Relaxed structures from a DFT study of C on Si's site next to interstitial Li in SiO2 (P3221)

They can include metastable forms, forms that only their symmetry keeps from distorting, and reference structures, such as a clean host or a free molecule. Many lattices were held, and may come from another functional. Learned potentials proposed many of the starting structures, and made any amorphous part.

A supercell with the defect (1 C, 1 Li, 96 O and 47 Si atoms, charge +1), relaxed in r2SCAN:
145
Lattice="-12.2981 4.2602 0 -2.4596 -12.7805 0 7.3788 4.2602 10.8321" pbc="T T T"
Si -13.47 -6.274 0.022
Si -3.635 -6.252 0.028
Si -8.611 -6.291 0.052
Si -1.111 -1.911 0.075
O -4.654 -10.281 0.603
O -2.163 -6.008 0.638
O -9.533 -1.773 0.609
O -4.603 -1.812 0.597
O -7.035 2.5 0.584
O -7.151 -6.024 0.683
O -12.048 -6.112 0.765
O -12.003 2.684 0.831
O -11.989 -2.571 1.08
O -2.213 -11.021 1.17
O -9.601 -6.867 1.211
O -4.642 -6.716 1.201
O -7.08 -2.496 1.168
O -2.126 -2.477 1.203
O -4.607 1.744 1.159
O -9.496 1.875 1.151
Si -3.668 -10.714 1.779
Si -6.113 -6.504 1.825
Si -1.117 -6.511 1.76
Si -8.553 -2.27 1.795
Si -3.621 -2.287 1.781
Si -6.076 1.989 1.783
Si -11.03 -6.601 1.915
Si -10.887 2.148 1.88
O -6.604 -7.907 2.447
O -9.088 -3.653 2.44
O -6.618 0.603 2.404
O -1.654 -7.86 2.459
O -4.131 -3.656 2.454
O -1.659 0.686 2.545
O 0.887 -3.456 2.581
O -9.074 4.761 2.6
O -3.586 -9.59 2.924
O -0.953 -5.347 2.865
O -8.519 -1.13 2.947
O -3.607 -1.12 2.915
O -6.056 -5.38 2.988
O -6.008 3.095 2.964
O -10.92 -5.468 3.055
O 1.544 -0.966 3.093
Si -7.536 -8.531 3.606
Si -2.577 -8.522 3.6
Si -9.986 -4.276 3.634
Si -5.088 -4.256 3.618
Si -0.088 -4.227 3.617
Si -7.582 0.027 3.569
Si -2.72 0.011 3.603
Li -0.053 0.025 3.597
C -9.848 4.276 3.614
O 1.543 1.006 4.12
O -8.49 1.241 4.146
O -5.992 -3.075 4.244
O -8.475 -7.391 4.256
O -3.479 -7.422 4.341
O -1.111 -3.158 4.271
O -10.926 -3.131 4.272
O -3.642 1.103 4.309
O -1.605 -9.294 4.641
O -9.095 3.783 4.641
O -1.639 -0.642 4.654
O -9.025 -4.874 4.789
O -4.148 -4.899 4.764
O 0.818 -4.871 4.784
O -6.687 -0.581 4.77
O -4.111 3.643 4.756
Si 1.408 2.15 5.336
Si -8.593 2.353 5.309
Si -8.499 -6.264 5.417
Si 1.326 -6.26 5.429
Si -3.587 -6.247 5.445
Si -6.106 -1.95 5.399
Si -1.211 -2.033 5.414
Si -3.663 2.264 5.452
O -7.023 -6.038 6.025
O -4.646 -1.649 6.026
O 2.812 2.427 6.046
O -7.174 2.611 6.035
O -2.12 -5.966 6.053
O -9.511 -1.768 6.067
O 0.228 -1.712 6.052
O -2.181 2.395 6.073
O 2.679 -2.419 6.443
O 0.301 1.61 6.393
O -4.568 -6.736 6.633
O 0.324 -6.743 6.599
O -7.056 -2.49 6.589
O -2.237 -2.474 6.554
O -4.715 1.844 6.594
O -7.016 6.015 6.607
Si -6.054 -6.528 7.224
Si -1.14 -6.495 7.226
Si -8.515 -2.267 7.239
Si -3.693 -2.217 7.2
Si 1.264 -2.229 7.189
Si -1.1 1.903 7.174
Si 3.817 1.973 7.24
Si -6.178 2.108 7.223
O -1.671 -7.884 7.847
O -4.244 -3.607 7.791
O 0.747 -3.611 7.839
O -4.123 4.863 7.848
O -9.03 -3.654 7.882
O -1.588 0.525 7.871
O 3.272 0.597 7.875
O -6.686 0.72 7.873
O -0.968 3.044 8.307
O -6.042 -5.418 8.403
O -1.104 -5.384 8.396
O 3.847 -5.411 8.407
O -3.576 -1.133 8.387
O 1.371 -1.135 8.365
O 3.859 3.102 8.393
O -6.094 3.235 8.387
Si 2.309 -8.511 9.039
Si -5.095 -4.259 8.999
Si -0.179 -4.225 9.022
Si -7.54 0.014 9.05
Si -2.601 -0.015 9.022
Si 2.304 -0.001 9.026
Si -0.129 4.237 9
Si -5.071 4.309 9.035
O 1.338 -7.36 9.623
O 1.344 1.141 9.639
O -3.51 1.199 9.562
O 3.793 -3.151 9.735
O -6.016 -3.142 9.705
O -1.128 -3.096 9.672
O -1.104 5.347 9.665
O -5.881 5.522 9.727
O -4.077 -4.874 10.095
O 0.758 -4.848 10.184
O -6.558 -0.62 10.182
O 3.221 -0.616 10.202
O -4.157 3.647 10.192
O 0.801 3.645 10.183
O -1.787 -0.642 10.271
O 5.68 3.708 10.261
Si 1.261 -6.25 10.793
Si 1.295 2.249 10.819
Si -3.605 2.253 10.779
Si -1.115 6.532 10.769
